Relaxed structures: Fm-3m Fe3Al(111) on Fm-3m TiN(100)

3 cells of Fe3Al(111) on 5 of TiN(100), with [10-1] along [001]; the film is strained by +4.0% and +0.1% in the plane and −2.3% along its normal. The learned potential PET-MAD placed the film on the substrate, for up to three pairs of terminations. DFT then relaxed up to 6 Å on each side of the interface, with the rest of the substrate held and the rest of the film rigid, and the same atoms of each slab alone.

The interface (12 Al, 36 Fe, 30 N and 30 Ti atoms), relaxed in r2SCAN+rVV10:
108
Lattice="2.9929 2.9929 0 -8.9787 5.9858 0 0 0 38.4" pbc="T T F"
N -2.991 2.993 6.937
N 0.001 2.993 6.937
N -8.977 5.985 6.937
N -5.984 5.985 6.937
N -2.992 5.985 6.937
Ti -1.496 1.494 7.119
Ti -4.489 4.487 7.119
Ti -1.496 4.487 7.119
Ti -7.482 7.48 7.119
Ti -4.489 7.48 7.119
N -1.497 1.495 9.1
Ti -2.995 2.991 9.12
Ti -0.002 2.991 9.12
Ti 2.991 2.991 9.12
N -4.49 4.488 9.1
N -1.497 4.488 9.1
Ti -5.988 5.984 9.12
Ti -2.995 5.984 9.12
N -7.482 7.48 9.1
N -4.49 7.48 9.1
Ti -1.499 1.496 11.2
Ti 1.494 1.496 11.2
N -2.993 2.992 11.23
N 0 2.992 11.23
N 2.992 2.992 11.23
Ti -4.492 4.489 11.2
Ti -1.499 4.489 11.2
N -5.986 5.984 11.23
N -2.993 5.984 11.23
Ti -4.492 7.482 11.2
N -1.494 1.497 13.335
N 1.493 1.496 13.327
Ti -2.987 2.992 13.337
Ti 0.004 2.994 13.339
Ti 2.988 2.995 13.329
N -4.49 4.489 13.318
N -1.493 4.491 13.321
Ti -5.994 5.987 13.331
Ti -2.991 5.982 13.327
N -4.494 7.482 13.32
Ti 1.488 1.495 15.445
Ti -4.492 4.49 15.432
Ti -1.474 4.498 15.438
Ti -4.505 7.482 15.435
Ti -1.483 1.496 15.461
N -2.975 3 15.462
N 0.011 2.999 15.488
N 2.986 2.992 15.479
N -5.999 5.981 15.463
N -2.993 5.984 15.459
N 1.478 1.486 17.537
Ti -2.926 3.04 17.547
N -4.493 4.482 17.476
N -1.454 4.512 17.544
N -4.521 7.463 17.468
N -1.477 1.519 17.564
Ti 0.024 2.996 17.602
Ti 2.961 2.993 17.63
Ti -6.011 5.961 17.568
Ti -3.008 5.963 17.576
Fe -4.573 4.254 19.364
Fe -4.695 7.516 19.366
Fe -1.588 1.576 19.542
Fe -1.039 4.81 19.476
Fe -7.553 7.38 19.5
Fe -3.361 5.886 20.353
Fe -6.033 5.732 20.595
Fe 2.718 3.003 20.806
Fe -2.365 3.612 20.87
Al 0.037 2.647 21.239
Al -4.455 3.133 21.756
Al -4.793 7.403 21.892
Fe -2.176 1.71 22.349
Fe -7.338 6.9 22.382
Fe -3.549 5.372 22.639
Fe -1.537 3.923 23.332
Fe 2.464 3.01 23.361
Fe -5.751 4.938 23.363
Fe 0.143 2.298 24.001
Fe -3.877 3.267 24.104
Fe -4.943 7.228 24.238
Al -2.188 1.579 24.982
Al -3.185 5.57 24.982
Al -7.176 6.567 24.982
Fe 2.468 2.909 25.793
Fe -1.523 3.907 25.793
Fe -5.513 4.905 25.793
Fe 0.14 2.244 26.605
Fe -3.85 3.242 26.605
Fe -4.848 7.232 26.605
Fe -2.188 1.579 27.417
Fe -3.185 5.57 27.417
Fe -7.176 6.567 27.417
Al 2.468 2.909 28.229
Al -1.523 3.907 28.229
Al -5.513 4.905 28.229
Fe 0.14 2.244 29.041
Fe -3.85 3.242 29.041
Fe -4.848 7.232 29.041
Fe -2.188 1.579 29.852
Fe -3.185 5.57 29.852
Fe -7.176 6.567 29.852
Fe 2.468 2.909 30.664
Fe -1.523 3.907 30.664
Fe -5.513 4.905 30.664
Al 0.14 2.244 31.476
Al -3.85 3.242 31.476
Al -4.848 7.232 31.476

The strained slab of Fm-3m Fe3Al(111) alone (12 Al and 36 Fe atoms), relaxed in r2SCAN+rVV10:
48
Lattice="2.9929 2.9929 0 -8.9787 5.9858 0 0 0 25.6" pbc="T T F"
Fe -0.676 2.176 6.669
Fe -4.667 3.174 6.669
Fe -5.664 7.165 6.669
Fe 0.011 4.477 7.571
Fe -3.98 5.474 7.571
Fe -7.971 6.472 7.571
Fe 1.695 2.792 8.036
Fe -2.296 3.79 8.036
Fe -6.286 4.788 8.036
Al -0.62 2.116 9.118
Al -4.611 3.114 9.118
Al -5.608 7.105 9.118
Fe 0.063 4.426 9.946
Fe -3.928 5.423 9.946
Fe -7.918 6.421 9.946
Fe 1.748 2.739 10.723
Fe -2.242 3.736 10.723
Fe -6.233 4.734 10.723
Fe -0.555 2.049 11.559
Fe -4.545 3.046 11.559
Fe -5.543 7.037 11.559
Al 0.137 4.349 12.394
Al -3.854 5.347 12.394
Al -7.844 6.345 12.394
Fe 1.8 2.687 13.206
Fe -2.191 3.684 13.206
Fe -6.182 4.682 13.206
Fe -0.528 2.021 14.018
Fe -4.519 3.019 14.018
Fe -5.516 7.01 14.018
Fe 0.137 4.349 14.83
Fe -3.854 5.347 14.83
Fe -7.844 6.345 14.83
Al 1.8 2.687 15.641
Al -2.191 3.684 15.641
Al -6.182 4.682 15.641
Fe -0.528 2.021 16.453
Fe -4.519 3.019 16.453
Fe -5.516 7.01 16.453
Fe 0.137 4.349 17.265
Fe -3.854 5.347 17.265
Fe -7.844 6.345 17.265
Fe 1.8 2.687 18.077
Fe -2.191 3.684 18.077
Fe -6.182 4.682 18.077
Al -0.528 2.021 18.889
Al -4.519 3.019 18.889
Al -5.516 7.01 18.889

The interface (12 Al, 36 Fe, 30 N and 30 Ti atoms), relaxed in r2SCAN+rVV10:
108
Lattice="2.9929 2.9929 0 -8.9787 5.9858 0 0 0 38.4" pbc="T T F"
N -2.991 2.993 6.922
N 0.001 2.993 6.922
N -8.977 5.985 6.922
N -5.984 5.985 6.922
N -2.992 5.985 6.922
Ti -1.496 1.494 7.105
Ti -4.489 4.487 7.105
Ti -1.496 4.487 7.105
Ti -7.482 7.48 7.105
Ti -4.489 7.48 7.105
N -1.497 1.495 9.085
Ti -2.995 2.991 9.106
Ti -0.002 2.991 9.106
Ti 2.991 2.991 9.106
N -4.49 4.488 9.085
N -1.497 4.488 9.085
Ti -5.988 5.984 9.106
Ti -2.995 5.984 9.106
N -7.482 7.48 9.085
N -4.49 7.48 9.085
Ti -1.499 1.496 11.186
Ti 1.494 1.496 11.186
N -2.993 2.992 11.215
N 0 2.992 11.215
N 2.992 2.992 11.215
Ti -4.492 4.489 11.186
Ti -1.499 4.489 11.186
N -5.986 5.984 11.215
N -2.993 5.984 11.215
Ti -4.492 7.482 11.186
N -1.497 1.5 13.282
Ti -3.002 2.996 13.318
Ti 0 2.996 13.316
N -4.494 4.485 13.318
N -1.501 4.487 13.311
Ti -8.973 5.988 13.319
Ti -5.981 5.979 13.331
Ti -2.997 5.983 13.323
N -7.477 7.485 13.306
N -4.489 7.479 13.318
Ti -1.486 1.508 15.382
Ti 1.516 1.517 15.42
N 0.009 3.001 15.431
Ti -4.499 4.475 15.446
Ti -1.509 4.482 15.436
N -8.961 5.998 15.427
N -3.003 2.983 15.458
N -5.984 5.985 15.46
N -3.006 5.97 15.478
Ti -4.484 7.469 15.453
N -1.476 1.514 17.442
Ti 0.035 0.1 17.506
N 1.546 1.546 17.536
Ti 0.038 3.002 17.511
N -1.513 4.443 17.517
N -4.533 4.454 17.511
Ti -6.034 5.996 17.538
Ti -2.986 2.911 17.579
Ti -3.01 5.938 17.605
N -4.495 7.492 17.573
Fe 1.958 1.985 19.372
Fe -1.442 4.106 19.387
Fe -4.834 4.591 19.393
Fe -4.623 7.183 19.56
Fe -0.192 1.545 20.125
Fe -3.417 3.012 20.368
Al -2.92 5.521 20.791
Al 0.681 3.81 20.853
Al -6.77 6.121 20.9
Fe -6.21 8.497 21.574
Fe -1.491 3.299 21.712
Fe -5.079 4.582 21.809
Fe -4.494 6.883 22.501
Fe 0.476 1.75 22.578
Fe -3.671 2.658 22.693
Fe 1.131 4.072 23.325
Fe -2.958 5.014 23.323
Fe -6.797 6.102 23.37
Al -6.142 8.384 24.132
Al -1.17 3.365 24.193
Al -5.204 4.314 24.225
Fe 0.521 1.659 25.038
Fe -3.47 2.657 25.038
Fe -4.467 6.648 25.038
Fe 1.186 3.987 25.85
Fe -2.805 4.985 25.85
Fe -6.795 5.983 25.85
Fe -1.142 3.322 26.662
Fe -5.132 4.32 26.662
Fe -6.13 8.31 26.662
Al 0.521 1.659 27.474
Al -3.47 2.657 27.474
Al -4.467 6.648 27.474
Fe 1.186 3.987 28.285
Fe -2.805 4.985 28.285
Fe -6.795 5.983 28.285
Fe -1.142 3.322 29.097
Fe -5.132 4.32 29.097
Fe -6.13 8.31 29.097
Fe 0.521 1.659 29.909
Fe -3.47 2.657 29.909
Fe -4.467 6.648 29.909
Al 1.186 3.987 30.721
Al -2.805 4.985 30.721
Al -6.795 5.983 30.721
Fe -1.142 3.322 31.533
Fe -5.132 4.32 31.533
Fe -6.13 8.31 31.533

The strained slab of Fm-3m Fe3Al(111) alone (12 Al and 36 Fe atoms), relaxed in r2SCAN+rVV10:
48
Lattice="2.9929 2.9929 0 -8.9787 5.9858 0 0 0 25.6" pbc="T T F"
Fe 1.627 3.101 6.792
Fe -2.363 4.098 6.792
Fe -6.354 5.096 6.792
Fe -0.696 2.429 7.562
Fe -4.687 3.426 7.562
Fe -5.684 7.417 7.562
Al -0.001 4.726 8.116
Al -3.992 5.723 8.116
Al -7.982 6.721 8.116
Fe 1.715 3.008 9.093
Fe -2.276 4.006 9.093
Fe -6.266 5.003 9.093
Fe -0.545 2.268 9.958
Fe -4.536 3.266 9.958
Fe -5.533 7.256 9.958
Fe 0.155 4.558 10.676
Fe -3.836 5.555 10.676
Fe -7.827 6.553 10.676
Al 1.863 2.85 11.554
Al -2.128 3.848 11.554
Al -6.118 4.845 11.554
Fe -0.414 2.133 12.394
Fe -4.404 3.131 12.394
Fe -5.402 7.122 12.394
Fe 0.251 4.461 13.206
Fe -3.739 5.459 13.206
Fe -7.73 6.456 13.206
Fe 1.914 2.798 14.018
Fe -2.076 3.796 14.018
Fe -6.067 4.794 14.018
Al -0.414 2.133 14.83
Al -4.404 3.131 14.83
Al -5.402 7.122 14.83
Fe 0.251 4.461 15.641
Fe -3.739 5.459 15.641
Fe -7.73 6.456 15.641
Fe 1.914 2.798 16.453
Fe -2.076 3.796 16.453
Fe -6.067 4.794 16.453
Fe -0.414 2.133 17.265
Fe -4.404 3.131 17.265
Fe -5.402 7.122 17.265
Al 0.251 4.461 18.077
Al -3.739 5.459 18.077
Al -7.73 6.456 18.077
Fe 1.914 2.798 18.889
Fe -2.076 3.796 18.889
Fe -6.067 4.794 18.889

The interface (12 Al, 36 Fe, 30 N and 30 Ti atoms), relaxed in r2SCAN+rVV10:
108
Lattice="2.9929 2.9929 0 -8.9787 5.9858 0 0 0 38.4" pbc="T T F"
N -2.991 2.993 6.716
N 0.001 2.993 6.716
N -8.977 5.985 6.716
N -5.984 5.985 6.716
N -2.992 5.985 6.716
Ti -1.496 1.494 6.899
Ti -4.489 4.487 6.899
Ti -1.496 4.487 6.899
Ti -7.482 7.48 6.899
Ti -4.489 7.48 6.899
N -1.497 1.495 8.879
Ti -2.995 2.991 8.899
Ti -0.002 2.991 8.899
Ti 2.991 2.991 8.899
N -4.49 4.488 8.879
N -1.497 4.488 8.879
Ti -5.988 5.984 8.899
Ti -2.995 5.984 8.899
N -7.482 7.48 8.879
N -4.49 7.48 8.879
Ti -1.499 1.496 10.98
Ti 1.494 1.496 10.98
N -2.993 2.992 11.009
N 0 2.992 11.009
N 2.992 2.992 11.009
Ti -4.492 4.489 10.98
Ti -1.499 4.489 10.98
N -5.986 5.984 11.009
N -2.993 5.984 11.009
Ti -4.492 7.482 10.98
N -1.494 1.49 13.08
Ti -2.994 2.991 13.112
Ti 0.009 2.981 13.116
N -4.495 4.492 13.094
N -1.497 4.488 13.078
Ti -5.993 5.99 13.139
Ti -3.005 5.995 13.122
N -7.481 7.479 13.117
N -4.496 7.486 13.107
Ti -5.985 8.974 13.128
Ti -1.485 1.481 15.178
N -2.991 2.988 15.179
N 0.005 2.985 15.243
Ti -4.492 4.489 15.225
Ti -1.494 4.483 15.19
N -2.996 5.985 15.232
Ti -4.496 7.487 15.237
Ti 1.495 1.495 15.265
N -5.993 5.99 15.264
N -5.985 8.975 15.268
Ti -2.919 2.917 17.205
N -1.491 4.479 17.219
N -1.488 1.485 17.303
Ti 0.039 2.951 17.333
N -4.477 4.474 17.32
Ti -6.002 5.998 17.329
Ti -3.027 6.018 17.331
Ti -0.06 0.055 17.36
N 1.484 1.506 17.444
N -4.513 7.503 17.37
Al -1.489 4.481 19.09
Al -4.235 4.236 19.259
Al -4.676 7.664 19.337
Fe -7.343 7.337 19.526
Fe -2.238 2.235 20.013
Fe -3.109 6.102 20.268
Fe -0.463 0.455 20.61
Fe -5.648 5.644 20.809
Fe 0.063 2.92 20.974
Fe -1.624 4.608 21.33
Fe -4.911 7.897 21.745
Fe -3.954 3.943 21.787
Al -7.291 7.285 22.284
Al -2.171 2.167 22.524
Al -3.259 6.242 22.662
Fe -0.465 0.459 23.274
Fe -5.593 5.585 23.331
Fe -1.538 4.527 23.532
Fe 0.195 2.79 24.14
Fe -3.84 3.833 24.243
Fe -4.822 7.807 24.215
Fe -2.113 2.104 25.039
Fe -3.11 6.095 25.039
Fe -7.101 7.093 25.039
Al -0.45 0.442 25.851
Al -1.447 4.432 25.851
Al -5.438 5.43 25.851
Fe 0.215 2.769 26.663
Fe -3.775 3.767 26.663
Fe -4.773 7.758 26.663
Fe -2.113 2.104 27.475
Fe -3.11 6.095 27.475
Fe -7.101 7.093 27.475
Fe -0.45 0.442 28.287
Fe -1.447 4.432 28.287
Fe -5.438 5.43 28.287
Al 0.215 2.769 29.098
Al -3.775 3.767 29.098
Al -4.773 7.758 29.098
Fe -2.113 2.104 29.91
Fe -3.11 6.095 29.91
Fe -7.101 7.093 29.91
Fe -0.45 0.442 30.722
Fe -1.447 4.432 30.722
Fe -5.438 5.43 30.722
Fe 0.215 2.769 31.534
Fe -3.775 3.767 31.534
Fe -4.773 7.758 31.534

The strained slab of Fm-3m Fe3Al(111) alone (12 Al and 36 Fe atoms), relaxed in r2SCAN+rVV10:
48
Lattice="2.9929 2.9929 0 -8.9787 5.9858 0 0 0 25.6" pbc="T T F"
Al -0.486 3.491 6.692
Al -4.476 4.488 6.692
Al -5.474 8.479 6.692
Fe 1.193 1.811 7.424
Fe -2.797 2.809 7.424
Fe -3.795 6.8 7.424
Fe -1.105 1.117 8.267
Fe -2.102 5.108 8.267
Fe -6.093 6.105 8.267
Fe -0.429 3.433 9.111
Fe -4.42 4.43 9.111
Fe -5.417 8.421 9.111
Al 1.237 1.767 9.929
Al -2.753 2.765 9.929
Al -3.751 6.756 9.929
Fe -1.086 1.097 10.718
Fe -2.084 5.088 10.718
Fe -6.074 6.085 10.718
Fe -0.415 3.417 11.559
Fe -4.406 4.415 11.559
Fe -5.404 8.405 11.559
Fe 1.255 1.745 12.394
Fe -2.736 2.742 12.394
Fe -3.733 6.733 12.394
Al -1.073 1.079 13.206
Al -2.071 5.07 13.206
Al -6.061 6.068 13.206
Fe -0.408 3.407 14.018
Fe -4.399 4.405 14.018
Fe -5.396 8.396 14.018
Fe 1.255 1.745 14.83
Fe -2.736 2.742 14.83
Fe -3.733 6.733 14.83
Fe -1.073 1.079 15.641
Fe -2.071 5.07 15.641
Fe -6.061 6.068 15.641
Al -0.408 3.407 16.453
Al -4.399 4.405 16.453
Al -5.396 8.396 16.453
Fe 1.255 1.745 17.265
Fe -2.736 2.742 17.265
Fe -3.733 6.733 17.265
Fe -1.073 1.079 18.077
Fe -2.071 5.07 18.077
Fe -6.061 6.068 18.077
Fe -0.408 3.407 18.889
Fe -4.399 4.405 18.889
Fe -5.396 8.396 18.889
